Relaxed structures: Ir(111) on NaCl(110) (rock salt structure)

The metal film is strained to fit the substrate, and the learned potential PET-MAD placed it. DFT then relaxed the substrate's upper half and the film's two nearest planes, with the rest of the film rigid.

The substrate's slab alone (30 Cl and 30 Na atoms), relaxed in r2SCAN+rVV10:
60
Lattice="7.8732 5.5672 0 -7.8732 11.1344 0 0 0 28.2533" pbc="T T F"
Cl -1.961 5.567 5.5
Cl 1.975 5.567 5.5
Cl 5.912 5.567 5.5
Cl -5.898 11.134 5.5
Cl -1.961 11.134 5.5
Cl 1.975 11.134 5.5
Na 1.963 2.788 5.679
Na -1.974 8.356 5.679
Na 1.963 8.355 5.679
Na 5.9 8.355 5.679
Na -1.974 13.923 5.679
Na 1.963 13.923 5.679
Na -3.927 5.57 7.423
Na 0.01 5.569 7.423
Na 3.946 5.569 7.423
Na -7.864 11.137 7.423
Na -3.927 11.137 7.423
Na 0.01 11.137 7.423
Cl 0 2.784 7.505
Cl 3.936 2.784 7.505
Cl -3.937 8.351 7.505
Cl 0 8.351 7.505
Cl 3.936 8.351 7.505
Cl 0 13.918 7.505
Na -1.968 2.784 9.481
Na 1.968 2.784 9.481
Cl -1.968 5.567 9.481
Cl 1.968 5.567 9.481
Cl 5.905 5.567 9.481
Na -5.905 8.351 9.481
Na -1.968 8.351 9.481
Na 1.968 8.351 9.481
Cl -5.905 11.134 9.481
Cl -1.968 11.134 9.481
Cl 1.968 11.134 9.481
Na -1.968 13.918 9.481
Cl -0.001 2.785 11.452
Cl 3.936 2.785 11.452
Na -0.014 5.572 11.539
Na 3.923 5.572 11.539
Na 7.859 5.572 11.539
Cl -3.937 8.352 11.452
Cl -0.001 8.352 11.452
Cl 3.936 8.352 11.452
Na -3.95 11.139 11.539
Na -0.014 11.139 11.539
Na 3.923 11.139 11.539
Cl -0.001 13.919 11.452
Na -1.974 2.795 13.275
Na 1.963 2.795 13.275
Na -5.91 8.362 13.275
Na -1.974 8.362 13.275
Na 1.963 8.362 13.275
Na -1.974 13.929 13.275
Cl -1.983 5.567 13.451
Cl 1.954 5.567 13.451
Cl 5.89 5.567 13.451
Cl -5.92 11.134 13.451
Cl -1.983 11.134 13.451
Cl 1.954 11.134 13.451

The strained film alone (80 Ir atoms), relaxed in r2SCAN+rVV10:
80
Lattice="7.8732 5.5672 0 -7.8732 11.1344 0 0 0 28.2533" pbc="T T F"
Ir 0.419 2.656 15.816
Ir 3.174 2.935 15.816
Ir -1.156 4.883 15.816
Ir 1.599 5.161 15.816
Ir 4.355 5.44 15.816
Ir 7.111 5.718 15.816
Ir -2.731 7.11 15.816
Ir 0.025 7.388 15.816
Ir 2.781 7.667 15.816
Ir 5.536 7.945 15.816
Ir -4.305 9.337 15.816
Ir -1.55 9.615 15.816
Ir 1.206 9.894 15.816
Ir 3.961 10.172 15.816
Ir -5.88 11.564 15.816
Ir -3.124 11.842 15.816
Ir -0.369 12.12 15.816
Ir 2.387 12.399 15.816
Ir -1.943 14.347 15.816
Ir 0.812 14.626 15.816
Ir -0.886 1.737 17.97
Ir 1.87 2.015 17.97
Ir -2.46 3.964 17.97
Ir 0.295 4.242 17.97
Ir 3.051 4.52 17.97
Ir 5.807 4.799 17.97
Ir -4.035 6.19 17.97
Ir -1.279 6.469 17.97
Ir 1.476 6.747 17.97
Ir 4.232 7.025 17.97
Ir -5.61 8.417 17.97
Ir -2.854 8.696 17.97
Ir -0.098 8.974 17.97
Ir 2.657 9.252 17.97
Ir -7.184 10.644 17.97
Ir -4.429 10.923 17.97
Ir -1.673 11.201 17.97
Ir 1.083 11.479 17.97
Ir -3.248 13.428 17.97
Ir -0.492 13.706 17.97
Ir 0.565 1.092 20.135
Ir -1.01 3.319 20.135
Ir 1.746 3.597 20.135
Ir 4.501 3.875 20.135
Ir -2.585 5.545 20.135
Ir 0.171 5.824 20.135
Ir 2.927 6.102 20.135
Ir 5.682 6.381 20.135
Ir -4.159 7.772 20.135
Ir -1.404 8.051 20.135
Ir 1.352 8.329 20.135
Ir 4.108 8.607 20.135
Ir -5.734 9.999 20.135
Ir -2.978 10.278 20.135
Ir -0.223 10.556 20.135
Ir 2.533 10.834 20.135
Ir -4.553 12.504 20.135
Ir -1.797 12.783 20.135
Ir 0.958 13.061 20.135
Ir -0.616 15.288 20.135
Ir 0.433 2.669 22.348
Ir 3.189 2.947 22.348
Ir -1.141 4.896 22.348
Ir 1.614 5.174 22.348
Ir 4.37 5.453 22.348
Ir 7.126 5.731 22.348
Ir -2.716 7.123 22.348
Ir 0.04 7.401 22.348
Ir 2.795 7.68 22.348
Ir 5.551 7.958 22.348
Ir -4.291 9.35 22.348
Ir -1.535 9.628 22.348
Ir 1.221 9.906 22.348
Ir 3.976 10.185 22.348
Ir -5.865 11.577 22.348
Ir -3.11 11.855 22.348
Ir -0.354 12.133 22.348
Ir 2.402 12.412 22.348
Ir -1.929 14.36 22.348
Ir 0.827 14.639 22.348
